Relaxed structures: Pm-3m YAg(110) on Pm-3m FeNi3(100)

2 cells of YAg(110) on 3 of FeNi3(100), with [001] along [010]; the film is strained by +3.0% and −2.9% in the plane and +0.4% along its normal. The learned potential PET-MAD placed the film on the substrate, for up to three pairs of terminations. DFT then relaxed up to 6 Å on each side of the interface, with the rest of the substrate held and the rest of the film rigid, and the same atoms of each slab alone.

The interface (10 Ag, 12 Fe, 36 Ni and 10 Y atoms), relaxed in r2SCAN+rVV10:
68
Lattice="3.5046 0 0 0 10.5138 0 0 0 38.4" pbc="T T F"
Fe 0 0 6.828
Ni 1.752 1.752 6.828
Fe 0 3.505 6.828
Ni 1.752 5.257 6.828
Fe 0 7.009 6.828
Ni 1.752 8.761 6.828
Ni 1.752 0 8.58
Ni 0 1.752 8.58
Ni 1.752 3.505 8.58
Ni 0 5.257 8.58
Ni 1.752 7.009 8.58
Ni 0 8.761 8.58
Fe 0 0 10.332
Ni 1.752 1.752 10.332
Fe 0 3.505 10.332
Ni 1.752 5.257 10.332
Fe 0 7.009 10.332
Ni 1.752 8.761 10.332
Ni 1.752 0 12.085
Ni 0 1.752 12.085
Ni 1.752 3.505 12.085
Ni 0 5.257 12.085
Ni 1.752 7.009 12.085
Ni 0 8.761 12.085
Fe 0 0 13.837
Ni 1.752 1.752 13.837
Fe 0 3.505 13.837
Ni 1.752 5.257 13.837
Fe 0 7.009 13.837
Ni 1.752 8.761 13.837
Ni 0 1.763 15.566
Ni 1.752 3.53 15.589
Ni 0 5.264 15.609
Ni 1.752 6.99 15.61
Ni 0 8.73 15.585
Ni 1.752 10.495 15.565
Ni 1.752 1.764 17.262
Ni 1.753 8.717 17.344
Fe 0 10.488 17.289
Fe 0 3.51 17.388
Ni 1.753 5.261 17.402
Fe 0 6.998 17.442
Ni 1.753 0.032 18.881
Ni 0 1.681 18.974
Ni 1.752 3.403 19.055
Ni 0.001 8.833 19.102
Ni 0.001 5.223 19.15
Ni 1.753 7.033 19.169
Ag 0.001 7.205 21.214
Y 1.754 4.724 21.288
Y 1.753 9.767 21.252
Ag 0.003 2.11 21.441
Y 1.757 1.906 23.889
Ag 0.004 4.492 23.889
Y 1.757 7.179 23.861
Ag 0.004 9.794 23.903
Ag 0.005 1.918 26.43
Y 1.757 4.546 26.43
Ag 0.005 7.175 26.43
Y 1.757 9.803 26.43
Y 1.757 1.913 28.974
Ag 0.005 4.539 29.041
Y 1.757 7.17 28.974
Ag 0.005 9.796 29.041
Ag 0.004 1.912 31.389
Ag 0.004 7.169 31.389
Y 1.759 4.542 31.526
Y 1.759 9.799 31.526

The strained slab of Pm-3m YAg(110) alone (10 Ag and 10 Y atoms), relaxed in r2SCAN+rVV10:
20
Lattice="3.5046 0 0 0 10.5138 0 0 0 24" pbc="T T F"
Y 1.76 4.526 6.87
Y 1.76 9.783 6.87
Ag 0.007 1.897 7.061
Ag 0.007 7.154 7.061
Ag 0.008 4.525 9.383
Ag 0.008 9.782 9.383
Y 1.759 1.897 9.478
Y 1.759 7.154 9.478
Ag 0.008 1.9 12.001
Y 1.76 4.529 12.001
Ag 0.008 7.157 12.001
Y 1.76 9.786 12.001
Y 1.76 1.895 14.544
Y 1.76 7.152 14.544
Ag 0.008 4.522 14.611
Ag 0.008 9.779 14.611
Ag 0.007 1.895 16.959
Ag 0.007 7.152 16.959
Y 1.762 4.525 17.096
Y 1.762 9.781 17.096

The interface (10 Ag, 12 Fe, 36 Ni and 10 Y atoms), relaxed in r2SCAN+rVV10:
68
Lattice="3.5046 0 0 0 10.5138 0 0 0 38.4" pbc="T T F"
Ni 1.752 0 6.776
Ni 0 1.752 6.776
Ni 1.752 3.505 6.776
Ni 0 5.257 6.776
Ni 1.752 7.009 6.776
Ni 0 8.761 6.776
Fe 0 0 8.528
Ni 1.752 1.752 8.528
Fe 0 3.505 8.528
Ni 1.752 5.257 8.528
Fe 0 7.009 8.528
Ni 1.752 8.761 8.528
Ni 1.752 0 10.281
Ni 0 1.752 10.281
Ni 1.752 3.505 10.281
Ni 0 5.257 10.281
Ni 1.752 7.009 10.281
Ni 0 8.761 10.281
Fe 0 0 12.033
Ni 1.752 1.752 12.033
Fe 0 3.505 12.033
Ni 1.752 5.257 12.033
Fe 0 7.009 12.033
Ni 1.752 8.761 12.033
Ni 1.752 0 13.785
Ni 0 1.752 13.785
Ni 1.752 3.505 13.785
Ni 0 5.257 13.785
Ni 1.752 7.009 13.785
Ni 0 8.761 13.785
Ni 1.753 1.752 15.51
Fe 0.001 3.53 15.526
Ni 1.754 5.282 15.547
Ni 1.754 8.737 15.547
Fe 0.001 10.489 15.527
Fe 0.002 7.01 15.574
Ni 0.001 1.753 17.211
Ni 1.755 3.53 17.257
Ni 0.004 5.249 17.332
Ni 0.004 8.77 17.333
Ni 1.755 10.489 17.258
Ni 1.757 7.009 17.354
Ni 1.754 1.753 18.828
Fe 0.004 0.099 19.049
Fe 0.004 3.409 19.049
Ni 1.76 5.214 19.102
Fe 0.011 7.008 19.116
Ni 1.76 8.805 19.101
Y 1.795 1.771 21.35
Ag 0.034 4.552 21.359
Y 1.782 7.024 21.411
Ag 0.036 9.498 21.37
Y 1.792 4.385 23.933
Y 1.792 9.653 23.936
Ag 0.043 1.755 24.016
Ag 0.038 7.014 23.965
Y 1.794 1.767 26.506
Ag 0.042 4.395 26.506
Y 1.794 7.024 26.506
Ag 0.042 9.652 26.506
Ag 0.042 1.76 29.117
Y 1.794 4.39 29.05
Ag 0.042 7.017 29.117
Y 1.794 9.647 29.05
Ag 0.041 4.39 31.465
Ag 0.041 9.647 31.465
Y 1.796 1.763 31.602
Y 1.796 7.02 31.602
